Relaxed structures: Fm-3m RbBr(100) on F-43m GaAs(100)

5 cells of RbBr(100) on 8 of GaAs(100), with [031] along [001]; the film is strained by +4.2% and +4.2% in the plane and −0.9% along its normal. The learned potential PET-MAD placed the film on the substrate, for up to three pairs of terminations. DFT then relaxed up to 6 Å on each side of the interface, with the rest of the substrate held and the rest of the film rigid, and the same atoms of each slab alone.

The interface (64 As, 30 Br, 64 Ga and 30 Rb atoms), relaxed in r2SCAN+rVV10:
188
Lattice="7.9899 7.9899 0 -7.9899 7.9899 0 0 0 53.76" pbc="T T F"
Ga 0.001 -0.001 6.59
Ga -3.994 3.994 6.59
Ga 3.996 3.994 6.59
Ga 0.001 7.989 6.59
As -0.006 2.286 6.685
As -0.003 5.703 6.684
As -4.001 6.281 6.685
As 3.989 6.281 6.685
As -3.998 9.698 6.684
As 3.992 9.698 6.684
As -0.006 10.276 6.685
As -0.003 13.692 6.684
Ga 1.994 1.995 8.192
Ga -2.001 5.99 8.192
Ga 1.993 5.991 8.191
Ga 5.989 5.99 8.192
Ga -2.002 9.986 8.191
Ga 1.994 9.985 8.192
Ga 5.987 9.986 8.191
Ga 1.993 13.981 8.191
As -2 3.992 9.64
As 1.999 3.991 9.638
As -5.995 7.987 9.64
As -1.996 7.986 9.638
As 1.995 7.987 9.64
As 5.994 7.986 9.638
As -2 11.982 9.64
As 1.999 11.981 9.638
Ga 0 0 11.047
Ga -3.995 3.995 11.047
Ga 0 3.995 11.047
Ga 3.995 3.995 11.047
Ga -3.995 7.99 11.047
Ga 0 7.99 11.047
Ga 3.995 7.99 11.047
Ga 0 11.985 11.047
As 0 1.998 12.459
As -3.995 5.992 12.459
As 0 5.992 12.459
As 3.995 5.992 12.459
As -3.995 9.987 12.459
As 0 9.987 12.459
As 3.995 9.987 12.459
As 0 13.982 12.459
Ga -1.998 1.998 13.872
Ga 1.997 1.997 13.872
Ga -5.992 5.992 13.872
Ga -1.998 5.992 13.872
Ga 1.998 5.992 13.872
Ga 5.992 5.992 13.872
Ga -1.997 9.987 13.872
Ga 1.998 9.987 13.872
As -1.998 3.995 15.284
As 1.998 3.995 15.284
As -5.992 7.99 15.284
As -1.998 7.99 15.284
As 1.997 7.99 15.284
As 5.992 7.99 15.284
As -1.998 11.985 15.284
As 1.997 11.985 15.284
Ga 0 0 16.697
Ga -3.995 3.995 16.697
Ga 0 3.995 16.697
Ga 3.995 3.995 16.697
Ga -3.995 7.99 16.697
Ga 0 7.99 16.697
Ga 3.995 7.99 16.697
Ga 0 11.985 16.697
As 0 1.998 18.109
As -3.995 5.992 18.109
As 0 5.992 18.109
As 3.995 5.992 18.109
As -3.995 9.987 18.109
As 0 9.987 18.109
As 3.995 9.987 18.109
As 0 13.982 18.109
Ga -1.998 1.998 19.521
Ga 1.997 1.997 19.521
Ga -5.992 5.992 19.521
Ga -1.998 5.992 19.521
Ga 1.998 5.992 19.521
Ga 5.992 5.992 19.521
Ga -1.997 9.987 19.521
Ga 1.998 9.987 19.521
As -1.998 3.995 20.934
As 1.998 3.995 20.934
As -5.992 7.99 20.934
As -1.998 7.99 20.934
As 1.997 7.99 20.934
As 5.992 7.99 20.934
As -1.998 11.985 20.934
As 1.997 11.985 20.934
Ga -0.002 4 22.344
Ga 3.998 4.015 22.346
Ga -3.993 7.987 22.345
Ga -0.002 8 22.35
Ga 3.995 7.991 22.343
Ga 0 11.987 22.343
Ga -0.003 15.963 22.346
Ga 3.997 11.977 22.35
As -0.023 1.992 23.74
As -3.975 9.996 23.741
As -4.017 5.991 23.765
As 0.017 5.997 23.765
As 4.02 6.008 23.759
As 0.007 9.999 23.76
As 3.985 9.979 23.76
As -0.028 13.971 23.759
Ga 1.995 2.001 25.132
Ga -2 5.996 25.178
Ga 2.048 6.027 25.189
Ga 5.991 5.994 25.232
Ga -1.977 10.015 25.195
Ga 1.996 9.989 25.201
Ga 5.969 9.964 25.196
Ga 1.942 13.953 25.192
Ga 0.002 4.029 26.607
Ga -4.003 7.962 26.605
As -2.281 3.989 26.707
As 2.278 3.982 26.67
As -6.279 8.011 26.67
As -1.72 8.002 26.708
As 1.765 7.994 26.686
As 6.273 7.987 26.713
As -2.284 11.992 26.712
As 2.223 11.984 26.687
Ga 4.018 8.206 27.315
Ga -0.03 11.769 27.316
Br 4.13 9.084 29.768
Br -0.149 10.869 29.76
Rb -0.268 2.72 30.037
Rb 1.017 7.373 30.047
Rb -3.72 9.222 30.046
Rb -2.007 13.97 30.004
Rb 2.969 12.571 30.051
Br -2.008 5.991 30.284
Br -6.873 7.512 30.349
Br 2.865 4.435 30.352
Br -0.47 2.741 33.489
Br 1.177 7.638 33.498
Rb 4.366 9.131 33.481
Br -3.558 9.201 33.495
Rb -0.403 10.797 33.482
Br 2.786 12.293 33.499
Br -2.013 13.96 33.485
Rb 2.757 4.378 33.593
Rb -2.013 5.969 33.566
Rb -6.783 7.558 33.592
Rb -0.42 2.767 36.924
Br 2.776 4.365 36.924
Br -2.018 5.963 36.924
Br -6.812 7.561 36.924
Rb 1.178 7.561 36.924
Rb -3.616 9.159 36.924
Br 4.374 9.159 36.924
Br -0.42 10.757 36.924
Rb 2.776 12.355 36.924
Rb -2.018 13.953 36.924
Br -0.42 2.767 40.323
Rb 2.776 4.365 40.323
Rb -2.018 5.963 40.323
Rb -6.812 7.561 40.323
Br 1.178 7.561 40.323
Br -3.616 9.159 40.323
Rb 4.374 9.159 40.323
Rb -0.42 10.757 40.323
Br 2.776 12.355 40.323
Br -2.018 13.953 40.323
Rb -0.408 2.776 43.739
Br 2.769 4.365 43.733
Br -2.025 5.963 43.733
Br -6.819 7.561 43.733
Rb 1.19 7.57 43.739
Rb -3.603 9.168 43.739
Br 4.367 9.159 43.733
Br -0.427 10.757 43.733
Rb 2.788 12.364 43.739
Rb -2.005 13.962 43.739
Br -0.42 2.767 47.128
Rb 2.777 4.365 47.123
Rb -2.017 5.963 47.123
Rb -6.811 7.561 47.123
Br 1.178 7.56 47.128
Br -3.616 9.158 47.128
Rb 4.375 9.159 47.123
Rb -0.419 10.757 47.123
Br 2.776 12.354 47.128
Br -2.018 13.952 47.128

The strained slab of Fm-3m RbBr(100) alone (30 Br and 30 Rb atoms), relaxed in r2SCAN+rVV10:
60
Lattice="7.9899 7.9899 0 -7.9899 7.9899 0 0 0 30.24" pbc="T T F"
Rb -0.433 2.783 6.612
Br 2.769 4.373 6.609
Br -2.023 5.971 6.62
Br -6.816 7.573 6.609
Rb 1.177 7.561 6.615
Rb -3.618 9.168 6.612
Br 4.37 9.165 6.608
Br -0.424 10.765 6.619
Rb 2.765 12.366 6.618
Rb -2.016 13.961 6.612
Br -0.42 2.769 10.004
Rb 2.795 4.367 9.999
Rb -2.005 5.951 10
Br 5.975 5.974 10.002
Rb -6.809 7.561 9.998
Br 1.179 7.563 10.002
Br -3.615 9.162 9.996
Rb 4.381 9.162 9.996
Rb -0.433 10.749 9.998
Br 2.776 12.361 10.01
Rb -0.423 2.76 13.428
Br 2.773 4.358 13.428
Br -2.021 5.956 13.428
Br -6.815 7.554 13.428
Rb 1.175 7.554 13.428
Rb -3.619 9.152 13.428
Br 4.371 9.152 13.428
Br -0.423 10.75 13.428
Rb 2.773 12.348 13.428
Rb -2.021 13.946 13.428
Br -0.423 2.76 16.827
Rb 2.773 4.358 16.827
Rb -2.021 5.956 16.827
Rb -6.815 7.554 16.827
Br 1.175 7.554 16.827
Br -3.619 9.152 16.827
Rb 4.371 9.152 16.827
Rb -0.423 10.75 16.827
Br 2.773 12.348 16.827
Br -2.021 13.946 16.827
Rb -0.411 2.769 20.243
Br 2.766 4.358 20.237
Br -2.028 5.956 20.237
Br -6.822 7.554 20.237
Rb 1.187 7.563 20.243
Rb -3.607 9.161 20.243
Br 4.364 9.152 20.237
Br -0.43 10.75 20.237
Rb 2.785 12.357 20.243
Rb -2.009 13.955 20.243
Br -0.424 2.76 23.632
Rb 2.773 4.358 23.628
Rb -2.021 5.956 23.628
Rb -6.814 7.554 23.628
Br 1.174 7.553 23.632
Br -3.62 9.151 23.632
Rb 4.371 9.152 23.628
Rb -0.423 10.75 23.628
Br 2.772 12.347 23.632
Br -2.022 13.945 23.632

The interface (64 As, 30 Br, 64 Ga and 30 Rb atoms), relaxed in r2SCAN+rVV10:
188
Lattice="7.9899 7.9899 0 -7.9899 7.9899 0 0 0 57.6" pbc="T T F"
As 0.002 5.972 7.125
As -3.993 9.967 7.125
As 3.997 9.967 7.125
As 0.002 13.962 7.125
Ga -1.498 5.989 8.91
Ga 1.494 5.989 8.917
Ga -5.493 9.984 8.91
Ga -2.501 9.984 8.917
Ga 2.497 9.984 8.91
Ga 5.489 9.984 8.917
Ga -1.498 13.979 8.91
Ga 1.494 13.979 8.917
As -1.999 3.994 10.237
As 1.998 3.991 10.238
As -5.993 7.989 10.237
As -1.997 7.986 10.238
As 1.996 7.989 10.237
As 5.993 7.986 10.238
As -1.998 11.984 10.237
As 1.998 11.981 10.238
Ga 0 0.022 11.67
Ga -3.995 4.017 11.67
Ga -0.001 3.974 11.669
Ga 3.995 4.017 11.67
Ga -3.996 7.969 11.669
Ga 0 8.012 11.67
Ga 3.994 7.969 11.669
Ga -0.001 11.964 11.669
As 0 1.998 13.085
As -3.995 5.992 13.085
As 0 5.992 13.085
As 3.995 5.992 13.085
As -3.995 9.987 13.085
As 0 9.987 13.085
As 3.995 9.987 13.085
As 0 13.982 13.085
Ga -1.998 1.998 14.497
Ga 1.997 1.997 14.497
Ga -5.992 5.992 14.497
Ga -1.998 5.992 14.497
Ga 1.998 5.992 14.497
Ga 5.992 5.992 14.497
Ga -1.997 9.987 14.497
Ga 1.998 9.987 14.497
As -1.998 3.995 15.91
As 1.998 3.995 15.91
As -5.992 7.99 15.91
As -1.998 7.99 15.91
As 1.997 7.99 15.91
As 5.992 7.99 15.91
As -1.998 11.985 15.91
As 1.997 11.985 15.91
Ga 0 0 17.322
Ga -3.995 3.995 17.322
Ga 0 3.995 17.322
Ga 3.995 3.995 17.322
Ga -3.995 7.99 17.322
Ga 0 7.99 17.322
Ga 3.995 7.99 17.322
Ga 0 11.985 17.322
As 0 1.998 18.734
As -3.995 5.992 18.734
As 0 5.992 18.734
As 3.995 5.992 18.734
As -3.995 9.987 18.734
As 0 9.987 18.734
As 3.995 9.987 18.734
As 0 13.982 18.734
Ga -1.998 1.998 20.147
Ga 1.997 1.997 20.147
Ga -5.992 5.992 20.147
Ga -1.998 5.992 20.147
Ga 1.998 5.992 20.147
Ga 5.992 5.992 20.147
Ga -1.997 9.987 20.147
Ga 1.998 9.987 20.147
As -1.998 3.995 21.559
As 1.998 3.995 21.559
As -5.992 7.99 21.559
As -1.998 7.99 21.559
As 1.997 7.99 21.559
As 5.992 7.99 21.559
As -1.998 11.985 21.559
As 1.997 11.985 21.559
Ga 0 0 22.972
Ga -3.995 3.995 22.972
Ga 0 3.995 22.972
Ga 3.995 3.995 22.972
Ga -3.995 7.99 22.972
Ga 0 7.99 22.972
Ga 3.995 7.99 22.972
Ga 0 11.985 22.972
As -0.003 2.011 24.395
As -4.015 6.005 24.397
As 0.004 5.993 24.357
As 3.993 5.979 24.394
As -3.996 9.987 24.362
As 0.001 9.974 24.4
As 3.996 9.987 24.385
As -0.002 13.981 24.389
Ga -2.015 2.017 25.814
Ga -1.977 6.006 25.763
Ga 1.971 5.981 25.792
Ga -5.969 10.003 25.787
Ga -2.03 9.973 25.792
Ga 2.019 9.971 25.816
Ga -1.987 13.962 25.809
Ga 1.967 13.995 25.837
As -1.98 4.057 27.221
As 1.999 7.941 27.244
As -1.998 7.972 27.238
As 5.995 7.987 27.204
As -2.013 11.939 27.242
As 1.998 11.973 27.232
As 2.002 3.994 27.259
As -5.987 8.051 27.252
Ga -3.986 4.525 28.539
Ga 0.003 8.547 28.544
Ga 0.002 11.428 28.549
Ga -0.022 0.478 28.572
Ga -0.009 3.497 28.578
Ga 4.004 4.505 28.596
Ga -3.996 7.455 28.563
Ga 4.024 7.513 28.572
As -0.671 1.989 30.234
As -4.589 5.993 30.274
As 4.512 6.012 30.301
As 0.437 9.977 30.337
Br -0.497 5.2 33.288
Rb -2.097 8.372 33.294
Br 5.865 8.367 33.333
Br -3.683 11.533 33.322
Rb 4.349 11.58 33.319
Rb -0.558 13.186 33.311
Rb 1.126 2.013 33.392
Br -5.332 6.8 33.428
Rb 2.665 6.758 33.371
Br 1.127 10.006 33.484
Rb -0.517 5.183 36.727
Br -2.108 8.368 36.724
Rb 5.875 8.37 36.739
Rb -3.699 11.559 36.736
Br 4.291 11.569 36.732
Br -0.52 13.169 36.73
Br 1.082 1.987 36.764
Rb -5.308 6.769 36.781
Br 2.681 6.765 36.755
Rb 1.085 9.976 36.807
Rb 1.084 1.979 40.152
Br -0.514 5.175 40.152
Br -5.308 6.773 40.152
Rb 2.682 6.773 40.152
Rb -2.112 8.371 40.152
Br 5.878 8.371 40.152
Br 1.084 9.969 40.152
Br -3.71 11.567 40.152
Rb 4.28 11.567 40.152
Rb -0.514 13.165 40.152
Br 1.084 1.979 43.552
Rb -0.514 5.175 43.552
Rb -5.308 6.773 43.552
Br 2.682 6.773 43.552
Br -2.112 8.371 43.552
Rb 5.878 8.371 43.552
Rb 1.084 9.969 43.552
Rb -3.71 11.567 43.552
Br 4.28 11.567 43.552
Br -0.514 13.165 43.552
Rb 1.096 1.988 46.967
Br -0.521 5.175 46.962
Br -5.315 6.773 46.962
Rb 2.694 6.782 46.967
Rb -2.1 8.38 46.967
Br 5.871 8.371 46.962
Br 1.077 9.969 46.962
Br -3.717 11.567 46.962
Rb 4.292 11.576 46.967
Rb -0.502 13.174 46.967
Br 1.083 1.978 50.357
Rb -0.514 5.175 50.352
Rb -5.308 6.773 50.352
Br 2.681 6.772 50.357
Br -2.113 8.37 50.357
Rb 5.878 8.371 50.352
Rb 1.084 9.969 50.352
Rb -3.71 11.567 50.352
Br 4.279 11.566 50.357
Br -0.515 13.164 50.357
